Relaxed structures: amorphous Fe45Co35B20

A learned potential made each cell by melting and quenching, and DFT then relaxed it at 0 K.

A cell of the glass, with its volume free (B20Co34Fe44), relaxed in r2SCAN:
98
Lattice="10.0079 0 0 0 10.0079 0 0 0 10.0079" pbc="T T T"
B 1.717 0.611 0.131
Fe 3.17 3.316 0.06
Fe 0.188 8.647 0.233
Fe 5.111 9.692 0.211
Co 2.899 9.018 0.348
B 7.82 5.808 0.489
B 6.091 6.076 0.493
B 9.94 0.854 0.567
Fe 7.343 0.972 0.585
Co 6.638 4.026 0.807
B 3.164 6.805 0.814
Fe 7.22 8.02 0.757
Fe 1.654 5.319 1.064
Co 4.375 5.209 1.163
Fe 1.156 2.56 1.257
Fe 9.216 4.429 1.375
Fe 3.536 1.373 1.506
B 7.862 2.829 1.608
B 4.722 3.257 1.643
Fe 9.213 6.847 1.843
Co 1.203 0.089 2.004
Fe 1.747 7.69 1.982
Fe 8.765 9.562 2.037
Fe 4.984 7.326 2.262
Fe 6.949 5.788 2.414
Fe 6.134 9.84 2.352
Fe 9.206 1.821 2.527
Co 6.216 2.201 2.523
Fe 2.794 3.79 2.661
B 3.084 5.957 2.711
Fe 3.614 9.321 2.727
B 4.306 2.587 3.3
Co 0.869 5.706 3.288
Co 7.433 8.15 3.31
Fe 7.859 3.755 3.523
Fe 4.974 4.64 3.535
Co 0.112 8.238 3.547
Co 2.448 1.383 3.63
B 1.877 9.402 3.838
Co 0.822 3.088 3.893
Co 4.853 0.887 4.075
B 6.188 6.748 4.05
Fe 0.108 0.559 4.235
Fe 8.537 6.385 4.24
Co 2.6 7.487 4.157
Fe 5.301 8.645 4.357
Fe 7.461 0.403 4.501
Fe 2.471 4.947 5.006
Fe 6.08 2.571 5.13
Co 6.786 5.142 5.092
Fe 4.435 6.471 5.085
Fe 8.715 2.327 5.327
Co 3.521 2.682 5.306
Fe 9.62 4.582 5.26
Co 0.584 6.766 5.43
Co 8.787 8.52 5.461
Co 3.304 9.747 5.504
Co 1.106 8.993 5.68
B 1.237 3.523 5.937
Co 6.694 7.652 6.054
Fe 1.54 1.51 6.196
Co 4.842 4.453 6.337
B 4.632 8.296 6.279
Co 5.621 0.124 6.366
B 7.576 9.648 6.598
Co 9.454 0.516 6.677
Fe 2.54 7.443 6.751
Fe 7.29 3.73 6.924
B 3.24 5.506 6.862
Co 8.587 5.982 6.883
B 3.706 1.067 6.975
B 6.463 5.734 7.02
Co 9.733 3.224 7.339
Fe 1.05 5.432 7.31
Co 5.074 2.482 7.501
Fe 2.666 3.386 7.539
Co 4.802 6.704 7.469
Fe 9.875 7.96 7.538
Co 7.285 1.413 7.69
Co 3.983 9.044 7.988
Fe 1.652 9.593 8.039
B 5.165 0.673 8.318
Fe 6.553 8.998 8.384
Co 0.854 1.731 8.699
Co 7.022 6.653 8.707
Fe 5.485 4.626 8.777
Fe 8.84 0.038 8.897
B 6.855 2.99 8.945
Co 8.24 4.52 8.897
Fe 3.203 5.452 8.925
Co 3.267 1.208 8.964
B 8.43 8.055 9.069
Fe 1.83 7.289 9.161
Co 0.83 4.137 9.3
Fe 9.581 6.344 9.457
Fe 4.748 7.36 9.662
Fe 8.92 2.542 9.817
Co 5.345 2.103 9.943

A cell of the glass, with its volume free (B20Co36Fe46), relaxed in r2SCAN:
102
Lattice="10.1673 0 0 0 10.1673 0 0 0 10.1673" pbc="T T T"
Fe 9.415 3.957 0.136
B 1.42 3.675 0.264
Co 6.423 1.083 0.353
Fe 6.905 5.043 0.361
Co 9.809 10.159 0.471
Fe 3.212 5.039 0.628
Co 6.839 7.327 0.697
B 7.29 2.986 1.006
Fe 5.009 3.253 0.972
Fe 4.103 0.881 1.061
Fe 0.338 7.862 1.065
Fe 2.206 9.588 1.115
Co 4.593 8.369 1.154
Co 7.659 9.333 1.289
Co 8.966 5.938 1.365
Co 0.474 2.193 1.482
Co 2.723 2.949 1.768
Co 4.992 6.002 1.85
Co 2.513 7.067 2.039
Fe 8.317 1.275 2.113
Co 1.065 4.798 2.132
B 0.59 0.273 2.2
B 6.285 2.079 2.17
B 7.023 6.093 2.332
Co 5.9 0.145 2.587
Co 8.945 3.505 2.602
B 9.373 9.51 2.655
Fe 6.392 4.091 2.768
Fe 8.457 7.666 2.831
Co 6.137 7.948 2.949
Co 3.79 9.405 3.032
Co 2.251 1.085 3.071
Co 4.471 1.992 3.234
Fe 3.566 4.589 3.242
Fe 0.402 6.729 3.44
Co 1.261 8.985 3.509
Fe 1.046 3.041 3.784
B 10.073 4.763 3.908
Fe 8.219 5.493 3.874
Co 3.937 7.282 3.925
Fe 9.906 1.038 3.984
B 2.301 6.046 3.962
Fe 7.69 9.801 4.069
Fe 7.125 2.063 4.175
Co 5.821 5.892 4.315
Co 5.024 3.57 4.784
B 1.567 1.215 4.93
B 7.006 4.158 4.881
Fe 5.549 9.067 4.909
Fe 9.555 8.649 5.022
Co 7.485 7.42 5.089
Co 9.073 3.544 5.212
Fe 3.136 9.962 5.236
Fe 2.955 2.668 5.347
Fe 1.783 7.519 5.395
Fe 1.493 4.726 5.5
Co 9.727 6.193 5.704
B 6.687 0.522 5.831
Co 4.909 1.381 5.834
B 3.931 8.033 5.809
Fe 3.717 5.739 5.941
Fe 8.637 1.146 5.99
B 5.73 4.848 6.092
Fe 0.935 10.036 6.339
Fe 0.669 2.377 6.447
Fe 6.752 2.853 6.503
Fe 7.776 5.171 6.649
Fe 5.664 7.121 6.656
B 9.93 4.537 6.857
B 8.391 7.173 6.933
Fe 7.579 9.071 6.868
Fe 4.409 3.362 7.241
Fe 4.947 9.587 7.158
Co 10.121 8.155 7.307
B 2.406 3.133 7.389
Co 2.784 0.97 7.497
Co 1.33 6.252 7.477
Fe 2.767 8.268 7.454
Fe 8.877 2.997 7.84
Fe 7.004 0.992 7.986
Co 5.75 5.144 8.005
Fe 9.431 0.377 8.068
Fe 3.168 5.248 8.333
Co 0.964 4.03 8.381
Fe 9.279 5.829 8.5
Co 7.142 6.859 8.542
Fe 4.795 1.453 8.802
Fe 1.261 9.476 9.047
Fe 6.702 3.212 9.053
B 0.596 7.431 9.079
Fe 0.842 1.838 9.223
Co 6.207 9.023 9.199
Fe 8.802 8.28 9.342
Fe 3.861 9.339 9.323
Co 3.023 2.895 9.411
B 4.7 4.172 9.376
Fe 4.857 6.778 9.537
B 2.732 0.864 9.563
B 7.931 10.162 9.58
Co 2.561 7.405 9.802
Co 8.596 1.881 9.909
Co 0.986 5.719 10.128

A cell of the glass, with its volume free (B20Co34Fe44), relaxed in r2SCAN:
98
Lattice="10.0087 0 0 0 10.0087 0 0 0 10.0087" pbc="T T T"
Fe 4.688 0.809 0.08
B 1.046 3.403 0.103
B 4.227 8.84 0.164
B 8.812 0.184 0.286
B 1.29 6.224 0.377
Fe 7.053 1.098 0.616
Fe 9.052 2.639 0.561
Co 4.703 5.462 0.724
Co 5.569 2.97 1.082
B 1.532 7.788 1.125
Co 7.947 8.518 1.128
Co 1.125 1.749 1.224
Fe 7.797 4.757 1.321
Co 0.409 9.37 1.347
B 4.403 7.412 1.364
Fe 5.656 9.156 1.63
Co 9.813 6.709 1.733
Co 3.312 3.735 1.803
Co 0.902 4.438 1.751
Co 3.011 8.883 1.88
Co 3.402 1.314 2.002
Fe 6.566 6.798 2.011
Fe 2.631 6.21 2.076
Fe 8.687 0.647 2.384
B 9.82 2.496 2.592
Co 7.628 2.778 2.586
B 9.165 8.573 2.736
Co 5.836 1.25 2.811
Co 5.671 4.64 2.776
Co 1.164 0.638 3.255
Co 9.187 4.36 3.315
Fe 1.286 8.148 3.447
Fe 4.416 7.656 3.477
Fe 1.698 2.983 3.561
B 5.097 9.584 3.62
B 7.379 5.123 3.667
Fe 7.071 8.986 3.681
Fe 4.396 2.925 3.822
Co 8.773 6.933 3.796
B 7.473 1.14 4.04
Fe 3.768 5.322 4.015
Fe 1.106 5.587 4.135
Co 3.268 9.983 4.164
Co 6.39 6.761 4.429
Fe 9.353 1.956 4.55
Co 9.277 9.421 4.537
Co 6.867 3.101 4.779
B 5.961 4.893 4.931
B 9.748 4.008 5.089
Fe 5.494 1.085 5.239
B 2.817 3.803 5.183
Fe 1.238 0.076 5.529
Fe 2.826 7.975 5.492
Co 3.179 1.871 5.563
Co 8.282 5.404 5.557
Fe 0.354 7.404 5.699
Fe 5.243 8.785 5.657
Fe 7.816 8.075 5.945
Fe 7.809 0.683 6.047
Fe 1.074 2.794 5.986
Fe 4.754 6.411 5.978
Co 4.653 3.872 6.155
Fe 2.536 5.627 6.157
B 3.439 9.983 6.315
Fe 8.565 3.114 6.622
Fe 0.303 4.969 6.785
B 9.803 1.343 6.86
Co 6.381 2.485 7.096
Co 9.54 9.335 7.139
Co 6.571 4.927 7.173
Fe 2.71 3.648 7.518
B 3.287 7.217 7.475
Fe 1.982 1.047 7.581
Fe 4.322 1.534 7.645
Co 9.043 6.84 7.603
Fe 6.302 7.3 7.555
Co 1.648 8.52 7.62
Co 6.167 9.96 7.653
B 8.558 4.818 7.87
Co 4.02 9.004 8.032
Co 4.229 5.637 8.183
Fe 1.554 6.211 8.217
Fe 0.257 2.923 8.324
Fe 8.169 1.343 8.452
Fe 7.892 8.862 8.758
Co 4.875 3.541 8.907
B 6.123 1.869 8.978
Fe 0.294 0.541 9.067
Co 7.395 3.686 9.119
B 6.021 5.377 9.148
Fe 0.081 7.886 9.485
Fe 2.748 2.237 9.634
Fe 9.797 5.039 9.572
Fe 7.813 6.381 9.578
Fe 3.035 7.276 9.706
Fe 5.725 7.528 9.746
Co 2.531 4.696 9.773
Fe 2.372 9.741 9.778

A cell of the glass, with its volume free (B20Co36Fe46), relaxed in r2SCAN:
102
Lattice="10.1541 0 0 0 10.1541 0 0 0 10.1541" pbc="T T T"
Fe 5.53 5.13 0.36
Fe 1.224 3.245 0.649
Co 7.808 5.956 0.643
Fe 9.964 6.659 0.706
B 1.432 5.332 0.797
Co 8.326 0.264 0.921
Co 1.937 0.765 1.023
B 3.201 2.566 0.968
Fe 3.664 8.717 1.023
Co 0.425 8.979 1.128
B 3.747 6.396 1.173
Co 5.659 7.328 1.319
Co 5.037 3.215 1.501
Fe 9.106 2.449 1.559
Co 7.948 8.161 1.81
Co 5.954 9.67 1.911
Fe 6.691 1.72 2.094
Fe 7.479 4.148 2.158
Co 4.104 1.007 2.264
Fe 2.892 4.645 2.258
Fe 0.224 4.66 2.296
Fe 1.641 6.926 2.309
B 7 6.223 2.422
Co 0.028 0.695 2.802
Fe 2.348 9.512 2.921
Fe 2.069 2.103 2.955
Fe 5.236 5.281 2.973
Fe 8.975 6.392 3.009
Co 3.782 7.092 3.118
B 0.114 2.835 3.199
Fe 7.896 9.977 3.39
Co 6.295 7.732 3.573
Fe 0.196 8.632 3.562
Fe 4.113 3.101 3.841
Co 4.505 9.248 3.815
Co 8.339 2.05 3.982
B 3.444 0.921 4.186
Fe 5.683 1.168 4.16
Co 6.449 3.36 4.193
B 3.48 5.323 4.29
Fe 1.674 4.091 4.42
Fe 9.151 4.218 4.366
Co 7.199 5.68 4.475
Fe 0.739 6.32 4.606
Fe 8.516 7.985 4.699
Co 0.479 2.083 4.916
Co 2.419 7.929 4.938
Fe 1.551 0.063 5.137
Co 6.545 9.307 5.305
Co 4.708 7.268 5.432
Co 5.186 4.967 5.496
Fe 9.184 0.172 5.645
B 3.439 3.958 5.586
Co 2.811 2.042 5.72
B 6.803 7.374 5.66
B 0.173 8.343 5.797
Fe 4.473 0.17 5.995
B 9.055 2.389 5.953
Fe 7.115 1.466 6.148
Fe 9.029 6.129 6.068
Co 2.755 5.735 6.168
Fe 7.552 3.86 6.283
Co 5.11 2.809 6.43
Fe 0.28 4.121 6.524
B 1.689 8.796 6.655
Co 6.858 6.003 7.035
Co 0.816 1.704 7.21
Fe 8.263 8.279 7.171
B 6.834 9.834 7.172
Fe 0.939 6.974 7.285
Co 3.25 7.844 7.433
Co 5.607 8.324 7.42
Fe 2.755 0.144 7.551
B 3.716 1.912 7.551
Fe 2.568 3.795 7.558
B 8.81 4.725 7.743
Fe 0.146 9.608 7.756
B 6.59 2.614 7.887
Co 4.753 5.355 7.876
Fe 8.776 2.594 7.987
Co 5.463 0.83 8.06
B 2.772 5.973 8.217
Co 8.064 0.408 8.465
B 0.668 3.085 8.681
Co 8.889 6.436 8.651
B 4.192 9.224 8.717
Co 7.057 4.41 8.818
Fe 0.91 5.19 8.892
Fe 4.782 3.121 9.003
Co 6.631 6.968 9.107
B 0.324 7.782 9.134
Co 2.41 2.042 9.162
Fe 4.334 7.143 9.398
Fe 1.949 9.346 9.423
Fe 10.084 1.199 9.693
Fe 8.669 8.598 9.699
Fe 6.179 9.249 9.736
Fe 9.161 4.087 9.936
Fe 7.171 2.228 9.979
Fe 3.195 4.689 9.977
Co 2.071 7.037 9.978
Fe 4.297 0.842 10.107
